Relaxed structures from a DFT study of the reaction Cl* + H* → HCl(g) (recombinative desorption) with one atom from each of two neighbouring top atoms that aren't dimerised (GeH-Cl and GeH-H) on otherwise H-covered Si(001)-2×1, with its top layer of Ge

They can include metastable forms and reference structures, such as a clean host or a free molecule. Learned potentials proposed many of the starting structures, and made any amorphous part.

A slab (ClGe16H49Si96), relaxed in r2SCAN+rVV10 with the first 64 atoms held:
162
Lattice="15.3748 0 0 0 15.3748 0 0 0 25" pbc="T T F"
H 1.922 0.789 6
H 5.766 0.789 6
H 9.609 0.789 6
H 13.453 0.789 6
H 1.922 3.055 6
H 5.766 3.055 6
H 9.609 3.055 6
H 13.453 3.055 6
H 1.922 4.633 6
H 5.766 4.633 6
H 9.609 4.633 6
H 13.453 4.633 6
H 1.922 6.899 6
H 5.766 6.899 6
H 9.609 6.899 6
H 13.453 6.899 6
H 1.922 8.476 6
H 5.766 8.476 6
H 9.609 8.476 6
H 13.453 8.476 6
H 1.922 10.742 6
H 5.766 10.742 6
H 9.609 10.742 6
H 13.453 10.742 6
H 1.922 12.32 6
H 5.766 12.32 6
H 9.609 12.32 6
H 13.453 12.32 6
H 1.922 14.586 6
H 5.766 14.586 6
H 9.609 14.586 6
H 13.453 14.586 6
Si 1.922 1.922 6.968
Si 5.766 1.922 6.968
Si 9.609 1.922 6.968
Si 13.453 1.922 6.968
Si 1.922 5.766 6.968
Si 5.766 5.766 6.968
Si 9.609 5.766 6.968
Si 13.453 5.766 6.968
Si 1.922 9.609 6.968
Si 5.766 9.609 6.968
Si 9.609 9.609 6.968
Si 13.453 9.609 6.968
Si 1.922 13.453 6.968
Si 5.766 13.453 6.968
Si 9.609 13.453 6.968
Si 13.453 13.453 6.968
Si 0 1.922 8.327
Si 3.844 1.922 8.327
Si 7.687 1.922 8.327
Si 11.531 1.922 8.327
Si 0 5.766 8.327
Si 3.844 5.766 8.327
Si 7.687 5.766 8.327
Si 11.531 5.766 8.327
Si 0 9.609 8.327
Si 3.844 9.609 8.327
Si 7.687 9.609 8.327
Si 11.531 9.609 8.327
Si 0 13.453 8.327
Si 3.844 13.453 8.327
Si 7.687 13.453 8.327
Si 11.531 13.453 8.327
Si 3.875 0 9.686
Si 7.658 0 9.685
Si 11.561 0 9.684
Si 15.346 0 9.684
Si 3.866 3.839 9.675
Si 7.67 3.848 9.693
Si 11.548 3.847 9.692
Si 15.351 3.839 9.674
Si 3.873 7.687 9.684
Si 7.654 7.687 9.684
Si 11.563 7.687 9.684
Si 15.347 7.687 9.681
Si 3.866 11.535 9.675
Si 7.67 11.527 9.693
Si 11.548 11.527 9.692
Si 15.351 11.536 9.674
Si 1.923 0 10.966
Si 9.61 0 10.968
Si 1.921 3.841 10.963
Si 9.609 3.878 11.013
Si 1.921 7.687 10.966
Si 9.607 7.687 10.964
Si 1.921 11.534 10.964
Si 9.609 11.497 11.013
Si 5.768 0 11.123
Si 13.453 0 11.119
Si 5.757 3.826 11.094
Si 13.461 3.827 11.093
Si 5.764 7.687 11.12
Si 13.457 7.687 11.114
Si 5.757 11.548 11.095
Si 13.461 11.548 11.093
Si 1.922 1.921 12.285
Si 9.611 1.926 12.291
Si 1.919 5.762 12.281
Si 1.92 9.612 12.281
Si 9.611 13.449 12.291
Si 1.923 13.453 12.285
Si 9.616 5.825 12.351
Si 9.616 9.55 12.352
Si 5.767 1.923 12.52
Si 13.454 1.921 12.515
Si 5.749 5.734 12.486
Si 13.467 5.736 12.479
Si 5.749 9.64 12.487
Si 13.467 9.639 12.478
Si 5.766 13.452 12.52
Si 13.454 13.453 12.515
Si 0.091 5.759 13.748
Si 0.091 9.615 13.747
Si 0.099 1.922 13.759
Si 3.745 1.923 13.762
Si 7.79 1.925 13.767
Si 11.435 1.923 13.764
Si 7.744 5.73 13.768
Si 3.741 5.762 13.754
Si 11.49 5.764 13.765
Si 3.741 9.612 13.754
Si 7.744 9.645 13.768
Si 11.49 9.611 13.765
Si 7.79 13.45 13.767
Si 0.098 13.453 13.759
Si 3.745 13.451 13.762
Si 11.435 13.451 13.764
Ge 0.676 0 15.035
Ge 3.167 0 15.036
Ge 8.366 0 15.041
Ge 10.857 0 15.04
Ge 0.673 3.845 15.033
Ge 3.163 3.845 15.036
Ge 10.869 3.849 15.043
Ge 0.662 7.687 15.014
Ge 3.143 7.687 15.02
Ge 0.673 11.529 15.033
Ge 3.163 11.529 15.037
Ge 10.868 11.525 15.043
Ge 8.376 3.836 15.064
Ge 7.345 7.687 15.057
Ge 11.661 7.688 15.135
Ge 8.376 11.539 15.064
H 5.841 7.687 15.373
H 13.058 7.688 15.769
H 10.633 7.688 16.258
H 0.114 7.688 16.447
H 0.109 -0.001 16.462
H 3.732 0.001 16.463
H 7.801 -0.001 16.468
H 11.423 0 16.466
H 0.103 3.847 16.459
H 3.731 3.849 16.462
H 7.808 3.833 16.488
H 11.431 3.839 16.47
H 3.677 7.688 16.458
H 0.103 11.526 16.458
H 3.731 11.526 16.463
H 7.808 11.543 16.487
H 11.431 11.536 16.47
Cl 8.166 7.685 17.083

A slab (Ge16H48Si96), relaxed in r2SCAN+rVV10 with the first 64 atoms held:
160
Lattice="15.3748 0 0 0 15.3748 0 0 0 25" pbc="T T F"
H 1.922 0.789 6
H 5.766 0.789 6
H 9.609 0.789 6
H 13.453 0.789 6
H 1.922 3.055 6
H 5.766 3.055 6
H 9.609 3.055 6
H 13.453 3.055 6
H 1.922 4.633 6
H 5.766 4.633 6
H 9.609 4.633 6
H 13.453 4.633 6
H 1.922 6.899 6
H 5.766 6.899 6
H 9.609 6.899 6
H 13.453 6.899 6
H 1.922 8.476 6
H 5.766 8.476 6
H 9.609 8.476 6
H 13.453 8.476 6
H 1.922 10.742 6
H 5.766 10.742 6
H 9.609 10.742 6
H 13.453 10.742 6
H 1.922 12.32 6
H 5.766 12.32 6
H 9.609 12.32 6
H 13.453 12.32 6
H 1.922 14.586 6
H 5.766 14.586 6
H 9.609 14.586 6
H 13.453 14.586 6
Si 1.922 1.922 6.968
Si 5.766 1.922 6.968
Si 9.609 1.922 6.968
Si 13.453 1.922 6.968
Si 1.922 5.766 6.968
Si 5.766 5.766 6.968
Si 9.609 5.766 6.968
Si 13.453 5.766 6.968
Si 1.922 9.609 6.968
Si 5.766 9.609 6.968
Si 9.609 9.609 6.968
Si 13.453 9.609 6.968
Si 1.922 13.453 6.968
Si 5.766 13.453 6.968
Si 9.609 13.453 6.968
Si 13.453 13.453 6.968
Si 0 1.922 8.327
Si 3.844 1.922 8.327
Si 7.687 1.922 8.327
Si 11.531 1.922 8.327
Si 0 5.766 8.327
Si 3.844 5.766 8.327
Si 7.687 5.766 8.327
Si 11.531 5.766 8.327
Si 0 9.609 8.327
Si 3.844 9.609 8.327
Si 7.687 9.609 8.327
Si 11.531 9.609 8.327
Si 0 13.453 8.327
Si 3.844 13.453 8.327
Si 7.687 13.453 8.327
Si 11.531 13.453 8.327
Si 3.873 0 9.684
Si 7.658 0 9.684
Si 11.56 0 9.684
Si 15.346 0 9.684
Si 3.873 3.844 9.684
Si 7.658 3.844 9.684
Si 11.56 3.844 9.684
Si 15.345 3.844 9.684
Si 3.873 7.687 9.684
Si 7.658 7.687 9.684
Si 11.56 7.687 9.684
Si 15.346 7.687 9.684
Si 3.873 11.531 9.684
Si 7.658 11.531 9.684
Si 11.56 11.531 9.684
Si 15.345 11.531 9.684
Si 1.922 0 10.966
Si 9.609 0 10.966
Si 1.922 3.844 10.966
Si 9.609 3.844 10.966
Si 1.922 7.687 10.966
Si 9.609 7.687 10.966
Si 1.922 11.531 10.966
Si 9.609 11.531 10.966
Si 5.766 0 11.118
Si 13.453 0 11.117
Si 5.766 3.844 11.117
Si 13.453 3.844 11.118
Si 5.766 7.687 11.118
Si 13.453 7.687 11.117
Si 5.766 11.531 11.117
Si 13.453 11.531 11.117
Si 1.922 1.922 12.285
Si 9.609 1.922 12.285
Si 1.922 5.765 12.285
Si 9.609 5.766 12.285
Si 1.922 9.609 12.285
Si 9.609 9.609 12.285
Si 1.922 13.453 12.285
Si 9.609 13.453 12.285
Si 5.766 1.922 12.517
Si 13.453 1.922 12.517
Si 5.766 5.765 12.517
Si 13.453 5.766 12.517
Si 5.766 9.609 12.517
Si 13.453 9.609 12.517
Si 5.766 13.453 12.517
Si 13.453 13.453 12.517
Si 0.098 1.922 13.76
Si 3.746 1.922 13.76
Si 7.786 1.922 13.761
Si 11.433 1.922 13.761
Si 0.098 5.766 13.761
Si 3.745 5.765 13.761
Si 7.786 5.766 13.76
Si 11.433 5.766 13.76
Si 0.098 9.609 13.76
Si 3.745 9.609 13.76
Si 7.785 9.609 13.761
Si 11.433 9.609 13.761
Si 0.098 13.453 13.761
Si 3.746 13.453 13.761
Si 7.786 13.453 13.76
Si 11.433 13.453 13.761
Ge 0.677 0 15.036
Ge 3.167 0 15.036
Ge 8.364 0 15.036
Ge 10.854 0 15.036
Ge 0.676 3.844 15.036
Ge 3.167 3.844 15.036
Ge 8.365 3.844 15.036
Ge 10.855 3.844 15.036
Ge 0.677 7.687 15.036
Ge 3.167 7.688 15.036
Ge 8.364 7.687 15.036
Ge 10.854 7.687 15.036
Ge 0.677 11.531 15.036
Ge 3.167 11.531 15.036
Ge 8.364 11.531 15.036
Ge 10.854 11.531 15.036
H 0.11 0 16.463
H 3.733 0.001 16.463
H 7.799 -0.001 16.463
H 11.42 0 16.463
H 0.11 3.843 16.463
H 3.733 3.844 16.463
H 7.799 3.844 16.464
H 11.421 3.844 16.463
H 0.111 7.687 16.463
H 3.733 7.688 16.463
H 7.798 7.687 16.463
H 11.421 7.688 16.464
H 0.111 11.53 16.463
H 3.733 11.531 16.463
H 7.798 11.531 16.463
H 11.42 11.531 16.463
